Relaxed structures: ZnReF6

Films of ZnReF6 with (11-20) faces were cut to different thicknesses. Each has the bulk's composition, and bare surfaces. The in-plane lattice was held at the bulk's, and all atoms relaxed.

ZnReF6 (R-3), spin-polarized, relaxed in PBEsol:
{"group": "R-3", "cell": {"a": 5.172, "c": 13.823}, "sites": [["F", "18f", 0.0067, 0.3802, 0.2487], ["Re", "3b", 0, 0, 0.5], ["Zn", "3a", 0, 0, 0]]}

ZnReF6 (R-3), spin-polarized, relaxed in HSE06:
{"group": "R-3", "cell": {"a": 5.319, "c": 13.821}, "sites": [["F", "18f", 0.0075, 0.4023, 0.2484], ["Re", "3b", 0, 0, 0.5], ["Zn", "3a", 0, 0, 0]]}

The (11-20) surface of ZnReF6 (R-3), 5.2 Å film, spin-polarized, relaxed in r2SCAN:
16
Lattice="7.4794 -0.09 0 -0.5119 5.4657 0 0 0 17.5874" pbc="T T F"
F 1.475 2.193 6.595
F 0.173 4.454 6.7
F 5.669 2.646 6.827
Zn 3.07 2.638 7.729
Re -0.1 2.885 7.701
F 3.937 4.275 8.379
F 1.494 5.341 8.663
F 6.91 1.153 8.777
F 4.054 1.445 8.81
F 1.478 2.812 8.924
F 6.515 3.789 9.209
Zn 0.413 0.05 9.858
Re 3.072 5.269 9.886
F 5.295 -0.048 10.76
F 2.798 3.699 10.887
F 2.009 0.495 10.993

The (11-20) surface of ZnReF6 (R-3), 5.2 Å film, spin-polarized, relaxed in PBEsol:
16
Lattice="7.5425 -0.0003 0 -0.4506 5.4719 0 0 0 17.5874" pbc="T T F"
F 1.485 2.178 6.642
F 0.251 4.464 6.687
F 5.84 2.745 6.769
Re -0.062 2.926 7.722
Zn 3.054 2.636 7.799
F 4.028 4.23 8.402
F 1.612 5.367 8.598
F 4.128 1.41 8.747
F 6.96 1.326 8.84
F 1.484 2.841 8.99
F 6.61 3.978 9.185
Zn 0.492 0.1 9.789
Re 3.157 5.282 9.865
F 4.798 5.462 10.818
F 2.061 0.558 10.945
F 2.845 3.744 10.901

The (11-20) surface of ZnReF6 (R-3), 5.2 Å film, spin-polarized, relaxed in HSE06:
16
Lattice="7.6842 0.1123 0 -0.3774 5.5252 0 0 0 17.5874" pbc="T T F"
F 1.539 2.184 6.648
F 6.077 2.874 6.745
F 0.363 4.496 6.671
Re 0.009 2.98 7.717
Zn 3.132 2.681 7.773
F 4.108 4.256 8.433
F 1.701 5.422 8.627
F 4.166 1.402 8.696
F 7.171 1.529 8.891
F 1.575 2.921 8.961
F 6.853 4.201 9.154
Zn 0.522 0.138 9.815
Re 3.267 5.364 9.87
F 4.883 5.582 10.842
F 2.115 0.635 10.939
F 2.913 3.848 10.917

The (11-20) surface of ZnReF6 (R-3), 7.8 Å film, spin-polarized, relaxed in r2SCAN:
24
Lattice="7.4794 -0.09 0 -0.5119 5.4657 0 0 0 20.1733" pbc="T T F"
F 6.45 2.592 6.372
F 1.654 1.511 6.971
F 1.585 3.968 6.993
Re 0.259 2.711 7.757
Zn 3.039 2.698 7.818
F 6.798 1.163 8.678
F 6.625 3.921 8.716
F 3.879 4.234 8.654
F 4.098 1.364 8.752
F 1.606 2.714 9.249
F 1.914 -0.01 9.416
Zn 0 0 10.087
Re 3.74 -0.045 10.087
F 5.053 5.386 10.758
F 5.362 2.661 10.924
F 2.869 4.011 11.421
F 3.088 1.142 11.52
F 0.343 1.455 11.457
F 0.17 4.213 11.496
Zn 3.929 2.678 12.355
Re 6.709 2.664 12.416
F 5.383 1.407 13.181
F 5.314 3.865 13.202
F 0.517 2.783 13.801

The (11-20) surface of ZnReF6 (R-3), 7.8 Å film, spin-polarized, relaxed in PBEsol:
24
Lattice="7.5425 -0.0003 0 -0.4506 5.4719 0 0 0 20.1733" pbc="T T F"
F 6.593 2.686 6.346
F 1.697 1.529 6.978
F 1.617 3.988 6.99
Re 0.304 2.725 7.757
Zn 3.061 2.737 7.845
F 6.89 1.276 8.674
F 4.146 1.392 8.746
F 6.732 4.038 8.693
F 3.944 4.267 8.659
F 1.627 2.742 9.265
F 1.939 0.015 9.445
Zn 0 0 10.087
Re 3.771 0 10.087
F 5.153 5.457 10.729
F 5.465 2.73 10.908
F 2.946 4.079 11.427
F 3.148 1.204 11.514
F 0.36 1.434 11.48
F 0.202 4.196 11.499
Zn 4.031 2.734 12.328
Re 6.788 2.747 12.416
F 5.475 1.484 13.183
F 5.395 3.943 13.195
F 0.499 2.786 13.827

The (11-20) surface of ZnReF6 (R-3), 7.8 Å film, spin-polarized, relaxed in HSE06:
24
Lattice="7.6842 0.1123 0 -0.3774 5.5252 0 0 0 20.1733" pbc="T T F"
F 6.803 2.838 6.325
F 1.76 1.576 6.969
F 1.68 4.029 6.978
Re 0.364 2.765 7.739
Zn 3.143 2.807 7.819
F 4.194 1.432 8.726
F 7.099 1.436 8.67
F 6.962 4.209 8.678
F 4.014 4.33 8.674
F 1.698 2.789 9.23
F 1.987 0.032 9.524
Zn 0 0 10.087
Re 3.842 0.056 10.087
F 5.32 5.606 10.65
F 5.608 2.849 10.943
F 3.113 4.205 11.447
F 3.293 1.308 11.499
F 0.344 1.429 11.496
F 0.208 4.201 11.503
Zn 4.164 2.83 12.355
Re 6.943 2.873 12.434
F 5.627 1.608 13.196
F 5.547 4.062 13.204
F 0.504 2.8 13.849

The (11-20) surface of ZnReF6 (R-3), 10.3 Å film, spin-polarized, relaxed in r2SCAN:
32
Lattice="7.4794 -0.09 0 -0.5119 5.4657 0 0 0 22.7592" pbc="T T F"
F 1.541 2.104 6.672
F 5.839 2.648 6.654
F 0.52 4.494 7.048
Re -0.061 2.823 7.729
Zn 2.998 2.664 7.822
F 3.684 4.362 8.433
F 6.895 0.958 8.493
F 4.1 1.524 8.895
F 1.458 2.881 9.042
F 6.312 3.612 9.092
F 1.88 0.098 9.439
Zn 6.919 5.312 10.01
Re 3.727 -0.039 10.061
F 5.04 5.379 10.738
F 2.905 3.843 11.15
F 0.238 1.595 11.204
F 3.245 1.093 11.555
F 0.067 4.311 11.609
F 5.411 2.685 12.021
Re -0.243 2.726 12.699
Zn 3.533 2.751 12.749
F 1.603 2.59 13.32
F 4.139 4.452 13.667
F 1.513 5.272 13.718
F 6.864 1.074 13.865
F 4.068 1.64 14.267
F 6.768 3.701 14.326
Zn 0.486 0.024 14.938
Re 3.033 5.331 15.03
F 2.451 3.659 15.712
F 5.124 -0.05 16.105
F 1.942 0.583 16.087

The (11-20) surface of ZnReF6 (R-3), 10.3 Å film, spin-polarized, relaxed in PBEsol:
32
Lattice="7.5425 -0.0003 0 -0.4506 5.4719 0 0 0 22.7592" pbc="T T F"
F 6.151 2.726 6.485
F 1.653 2.042 6.7
F 0.758 4.454 7.04
Re 0.059 2.817 7.699
Zn 3.027 2.716 7.876
F 6.995 1.068 8.456
F 3.774 4.387 8.456
F 4.172 1.532 8.862
F 6.434 3.741 8.976
F 1.499 2.874 9.102
F 1.916 0.115 9.473
Zn 7.048 5.401 9.966
Re 3.772 0.009 10.065
F 5.159 5.44 10.697
F 0.221 1.561 11.221
F 3.002 3.928 11.189
F 3.325 1.175 11.538
F 0.093 4.28 11.57
F 5.479 2.768 12.062
Re 7.316 2.726 12.694
Zn 3.59 2.807 12.793
F 1.63 2.621 13.286
F 1.596 5.334 13.657
F 4.204 4.466 13.783
F 6.916 1.204 13.897
F 4.094 1.668 14.304
F 6.864 3.82 14.303
Zn 0.519 0.019 14.883
Re 3.036 5.39 15.06
F 2.338 3.754 15.719
F 1.893 0.694 16.06
F 4.938 0.009 16.274

The (11-20) surface of ZnReF6 (R-3), 12.9 Å film, spin-polarized, relaxed in r2SCAN:
40
Lattice="7.4794 -0.09 0 -0.5119 5.4657 0 0 0 25.3452" pbc="T T F"
F 1.542 2.11 6.668
F 5.806 2.642 6.691
F 0.496 4.491 7.025
Re -0.065 2.825 7.73
Zn 3.015 2.671 7.804
F 3.692 4.391 8.394
F 6.901 0.962 8.504
F 4.089 1.554 8.941
F 1.471 2.897 9.016
F 6.326 3.619 9.104
F 1.893 0.093 9.406
Zn 6.932 5.324 10.032
Re 3.217 5.411 10.043
F 5.034 5.374 10.743
F 2.929 3.779 11.067
F 0.283 1.607 11.173
F 3.209 0.983 11.608
F 0.106 4.345 11.614
F 5.371 2.68 12.02
Re -0.256 2.733 12.673
Zn 3.484 2.688 12.673
F 1.597 2.696 13.325
F 6.862 1.031 13.731
F 3.759 4.392 13.737
F 6.684 3.769 14.172
F 4.039 1.597 14.278
F 1.934 0.001 14.602
Re 3.75 -0.035 15.302
Zn 0.036 0.051 15.313
F 5.074 5.282 15.94
F 0.642 1.757 16.241
F 5.496 2.479 16.329
F 2.879 3.822 16.404
F 0.066 4.414 16.841
F 3.275 0.984 16.951
Zn 3.952 2.705 17.541
Re 7.033 2.551 17.615
F 6.472 0.884 18.321
F 1.161 2.734 18.654
F 5.425 3.266 18.678

The (11-20) surface of ZnReF6 (R-3), 12.9 Å film, spin-polarized, relaxed in PBEsol:
40
Lattice="7.5425 -0.0003 0 -0.4506 5.4719 0 0 0 25.3452" pbc="T T F"
F 6.082 2.719 6.504
F 1.617 2.051 6.676
F 0.697 4.455 6.995
Re 0.022 2.823 7.683
Zn 3.009 2.724 7.835
F 3.752 4.422 8.377
F 6.973 1.076 8.46
F 4.136 1.572 8.891
F 6.414 3.752 8.97
F 1.483 2.893 9.059
F 1.909 0.115 9.412
Zn 7.041 5.414 9.975
Re 3.304 5.461 10.017
F 5.13 5.431 10.679
F 3.013 3.847 11.062
F 0.256 1.554 11.2
F 0.118 4.295 11.54
F 3.272 1.049 11.575
F 5.451 2.749 12.067
Re -0.225 2.736 12.673
Zn 3.546 2.736 12.673
F 1.641 2.722 13.278
F 6.974 1.177 13.805
F 3.82 4.423 13.77
F 6.836 3.918 14.145
F 4.079 1.624 14.283
F 1.962 0.041 14.667
Re 3.788 0.01 15.328
Zn 0.051 0.058 15.37
F 5.183 5.356 15.933
F 5.609 2.579 16.286
F 0.678 1.719 16.375
F 2.956 3.9 16.454
F 0.119 4.396 16.885
F 3.34 1.05 16.968
Zn 4.083 2.747 17.51
Re 7.07 2.649 17.662
F 6.395 1.016 18.35
F 5.475 3.421 18.67
F 1.01 2.752 18.841
